Relaxed structures from a DFT study of a vacancy of O next to interstitial H in SiO2 (P3221)

They can include metastable forms, forms that only their symmetry keeps from distorting, and reference structures, such as a clean host or a free molecule. Many lattices were held, and may come from another functional. Learned potentials proposed many of the starting structures, and made any amorphous part.

A supercell with the defect (1 H, 47 O and 24 Si atoms, charge -1), relaxed in r2SCAN:
72
Lattice="0 -8.5203 -5.416 0 8.5203 -5.416 9.8384 0 -5.416" pbc="T T T"
O 8.1 0.657 -13.806
O 6.283 -1.17 -13.331
O 8.737 3.159 -13.288
Si 7.201 -0.028 -12.657
Si 9.668 -4.259 -12.621
Si 9.695 4.28 -12.64
O 8.756 5.433 -12.015
O 8.724 -3.145 -11.934
O 6.246 1.03 -11.923
O 5.68 3.557 -11.552
O 8.211 -0.627 -11.543
O 3.222 -0.62 -11.385
Si 3.766 -2.009 -10.8
Si 8.721 -1.974 -10.826
Si 6.202 2.224 -10.838
Si 8.679 6.529 -10.836
O 7.63 -5.987 -10.185
O 5.234 -1.785 -10.172
O 2.737 2.441 -10.224
O 7.674 2.47 -10.217
O 7.701 5.99 -9.665
O 2.762 -2.524 -9.635
O 7.738 -2.364 -9.613
O 0.264 1.771 -9.637
O 5.216 1.788 -9.63
Si 6.217 6.217 -9.068
Si 8.632 -6.483 -9.03
Si 1.296 -2.233 -9.023
Si 6.255 -2.222 -8.992
Si 3.739 2.011 -9.029
Si 8.671 2.017 -9.026
Si 3.591 -6.131 -8.702
O 5.846 -3.634 -8.372
O 3.255 0.633 -8.354
O 5.687 4.854 -8.398
O 0.745 -3.579 -8.344
O 8.103 0.687 -8.307
H 2.326 -5.678 -7.975
O 1.337 -1.075 -7.9
O 3.765 3.162 -7.894
O 8.715 3.172 -7.901
O 6.243 -1.08 -7.845
Si 4.773 -4.44 -7.421
Si 2.322 -0.003 -7.199
Si 4.738 4.263 -7.225
Si 7.159 0.053 -7.149
O 3.841 -3.26 -6.709
O 3.822 5.43 -6.586
O 1.273 -7.505 -6.506
O 1.426 1.134 -6.5
O 6.194 1.123 -6.431
O 3.255 -0.748 -6.119
O 0.765 3.64 -6.057
O 5.677 3.65 -6.08
O 0.728 -4.921 -6.041
O 8.126 -0.606 -6.027
Si 3.791 -2.156 -5.537
Si 1.258 -6.313 -5.421
Si 1.358 2.296 -5.363
Si 6.099 2.297 -5.289
O 5.24 -1.877 -4.865
O 0.363 -1.753 -4.806
O 2.819 2.593 -4.79
O 0.311 6.762 -4.799
O 2.79 -2.648 -4.356
O 0.298 1.774 -4.238
O 5.119 1.979 -4.085
Si 1.387 -2.269 -3.658
O 0.805 -3.602 -2.953
O 3.424 0.807 -2.723
O 1.569 -1.104 -2.563
Si 2.387 0.051 -1.774

A supercell with the defect (1 H, 47 O and 24 Si atoms, charge -1), relaxed in HSE06:
72
Lattice="0 -8.5203 -5.416 0 8.5203 -5.416 9.8384 0 -5.416" pbc="T T T"
O 8.103 0.674 -13.793
O 6.293 -1.159 -13.344
O 8.753 3.172 -13.307
Si 7.209 -0.028 -12.657
Si 9.674 -4.258 -12.621
Si 9.706 4.28 -12.64
O 8.765 5.421 -12.005
O 8.735 -3.155 -11.922
O 6.255 1.015 -11.908
O 8.217 -0.641 -11.556
O 5.678 3.538 -11.568
O 3.234 -0.63 -11.4
Si 3.764 -2.013 -10.798
Si 8.719 -1.979 -10.824
Si 6.195 2.216 -10.84
Si 8.675 6.521 -10.836
O 7.617 -5.986 -10.177
O 5.222 -1.786 -10.158
O 2.721 2.442 -10.211
O 7.658 2.469 -10.208
O 0.249 1.763 -9.656
O 7.684 5.988 -9.679
O 2.749 -2.517 -9.645
O 7.725 -2.364 -9.624
O 5.2 1.79 -9.64
Si 6.211 6.225 -9.07
Si 8.63 -6.477 -9.034
Si 1.293 -2.225 -9.021
Si 6.252 -2.219 -8.99
Si 3.732 2.019 -9.028
Si 8.664 2.027 -9.026
Si 3.59 -6.127 -8.703
O 5.847 -3.624 -8.362
O 5.685 4.87 -8.39
O 0.755 -3.565 -8.327
O 3.257 0.649 -8.34
O 8.106 0.707 -8.29
H 2.333 -5.681 -7.966
O 1.344 -1.062 -7.91
O 6.256 -1.072 -7.854
O 3.768 3.175 -7.905
O 8.719 3.19 -7.916
Si 4.775 -4.44 -7.426
Si 2.326 -0.001 -7.197
Si 4.743 4.263 -7.227
Si 7.166 0.052 -7.146
O 3.85 -3.268 -6.702
O 3.831 5.419 -6.571
O 1.29 -7.513 -6.505
O 1.43 1.121 -6.485
O 6.201 1.105 -6.413
O 0.729 -4.938 -6.053
O 3.257 -0.759 -6.13
O 0.768 3.625 -6.067
O 5.684 3.631 -6.1
O 8.135 -0.62 -6.038
Si 3.786 -2.16 -5.538
Si 1.255 -6.322 -5.425
Si 1.353 2.289 -5.36
Si 6.096 2.291 -5.291
O 5.223 -1.874 -4.854
O 0.349 -1.75 -4.791
O 2.805 2.591 -4.779
O 0.295 6.758 -4.785
O 2.775 -2.649 -4.371
O 0.283 1.778 -4.245
O 5.107 1.991 -4.094
Si 1.386 -2.26 -3.658
O 0.815 -3.584 -2.937
O 3.44 0.818 -2.716
O 1.59 -1.09 -2.58
Si 2.405 0.053 -1.779

A supercell with the defect (1 H, 47 O and 24 Si atoms, charge -1), relaxed in PBEsol:
72
Lattice="0 -8.5203 -5.416 0 8.5203 -5.416 9.8384 0 -5.416" pbc="T T T"
O 8.097 0.636 -13.826
O 6.272 -1.188 -13.307
O 8.716 3.146 -13.268
Si 7.196 -0.027 -12.654
Si 9.665 -4.259 -12.625
Si 9.685 4.281 -12.64
O 8.719 -3.126 -11.956
O 8.74 5.452 -12.036
O 6.228 1.044 -11.938
O 8.214 -0.6 -11.523
O 5.662 3.579 -11.53
O 3.22 -0.597 -11.359
Si 3.775 -2.003 -10.8
Si 8.733 -1.963 -10.826
Si 6.201 2.233 -10.836
Si 8.684 6.539 -10.835
O 7.642 -5.977 -10.202
O 5.26 -1.781 -10.191
O 2.758 2.445 -10.246
O 7.688 2.484 -10.232
O 2.785 -2.537 -9.621
O 7.765 -2.37 -9.596
O 0.281 1.771 -9.621
O 5.235 1.775 -9.608
O 7.722 5.98 -9.649
O 5.127 -6.54 -9.479
Si 6.223 6.211 -9.068
Si 8.632 -6.487 -9.031
Si 1.304 -2.242 -9.025
Si 6.266 -2.232 -8.992
Si 3.741 2.002 -9.029
Si 8.67 2.012 -9.025
Si 3.584 -6.138 -8.698
O 5.855 -3.66 -8.388
O 0.746 -3.609 -8.373
O 3.249 0.61 -8.37
O 5.682 4.831 -8.421
O 8.094 0.668 -8.322
H 2.299 -5.699 -7.965
O 1.323 -1.096 -7.877
O 3.742 3.151 -7.881
O 8.695 3.159 -7.88
O 6.227 -1.096 -7.828
Si 4.762 -4.441 -7.425
Si 2.311 -0.004 -7.194
Si 4.727 4.265 -7.23
Si 7.146 0.054 -7.146
O 3.831 -3.235 -6.734
O 3.806 5.449 -6.609
O 1.248 -7.504 -6.518
O 1.406 1.15 -6.518
O 6.169 1.132 -6.441
O 3.25 -0.721 -6.088
O 5.672 3.673 -6.068
O 0.734 -4.899 -6.028
O 8.122 -0.583 -6.006
O 0.756 3.663 -6.036
Si 3.799 -2.145 -5.537
Si 1.262 -6.308 -5.425
Si 1.357 2.304 -5.361
Si 6.096 2.305 -5.286
O 5.261 -1.859 -4.878
O 0.389 -1.74 -4.822
O 2.832 2.602 -4.801
O 0.332 6.774 -4.815
O 2.814 -2.665 -4.342
O 0.31 1.762 -4.223
Si 1.396 -2.281 -3.658
O 0.8 -3.627 -2.974
O 3.429 0.786 -2.734
O 1.561 -1.126 -2.541
Si 2.382 0.049 -1.769

A supercell with the defect (1 H, 47 O and 24 Si atoms, charge -1), relaxed in RPBE:
72
Lattice="0 -8.5203 -5.416 0 8.5203 -5.416 9.8384 0 -5.416" pbc="T T T"
O 8.103 0.613 -13.84
O 6.256 -1.193 -13.295
O 8.696 3.131 -13.245
Si 7.19 -0.024 -12.655
Si 9.652 -4.258 -12.623
Si 9.674 4.278 -12.637
O 8.694 -3.119 -11.967
O 6.219 1.064 -11.955
O 8.726 5.462 -12.047
O 8.208 -0.581 -11.506
O 5.667 3.604 -11.511
O 3.21 -0.585 -11.352
Si 3.774 -1.997 -10.803
Si 8.729 -1.958 -10.826
Si 6.212 2.244 -10.835
Si 8.688 6.547 -10.836
O 2.779 2.454 -10.26
O 7.664 -5.974 -10.213
O 5.27 -1.765 -10.207
O 7.71 2.496 -10.243
O 2.796 -2.546 -9.612
O 7.773 -2.381 -9.584
O 0.305 1.774 -9.596
O 5.257 1.767 -9.597
O 7.736 5.978 -9.638
O 5.15 -6.563 -9.471
Si 6.227 6.207 -9.065
Si 8.64 -6.495 -9.026
Si 1.305 -2.247 -9.026
Si 6.262 -2.235 -8.995
Si 3.751 1.995 -9.029
Si 8.679 2.002 -9.026
Si 3.589 -6.15 -8.696
O 5.842 -3.67 -8.404
O 0.734 -3.621 -8.386
O 3.254 0.591 -8.384
O 5.688 4.814 -8.429
O 8.098 0.642 -8.345
H 2.32 -5.709 -7.975
O 1.311 -1.104 -7.866
O 3.737 3.139 -7.867
O 8.684 3.14 -7.861
O 6.211 -1.105 -7.818
Si 4.754 -4.442 -7.417
Si 2.308 -0.002 -7.195
Si 7.143 0.053 -7.152
Si 4.727 4.264 -7.227
O 3.807 -3.232 -6.733
O 3.794 5.456 -6.622
O 1.229 -7.489 -6.523
O 6.162 1.147 -6.463
O 1.395 1.166 -6.538
O 3.248 -0.701 -6.07
O 0.737 -4.878 -6.017
O 8.123 -0.565 -5.998
O 0.755 3.683 -6.02
O 5.678 3.693 -6.05
Si 3.797 -2.137 -5.529
Si 1.269 -6.296 -5.418
Si 1.364 2.311 -5.363
Si 6.106 2.309 -5.287
O 5.272 -1.851 -4.885
O 0.398 -1.739 -4.836
O 2.849 2.61 -4.812
O 0.346 6.786 -4.828
O 2.825 -2.66 -4.317
O 0.329 1.75 -4.212
Si 1.387 -2.288 -3.654
O 0.792 -3.653 -2.989
O 3.412 0.756 -2.761
O 1.514 -1.138 -2.518
Si 2.359 0.045 -1.771
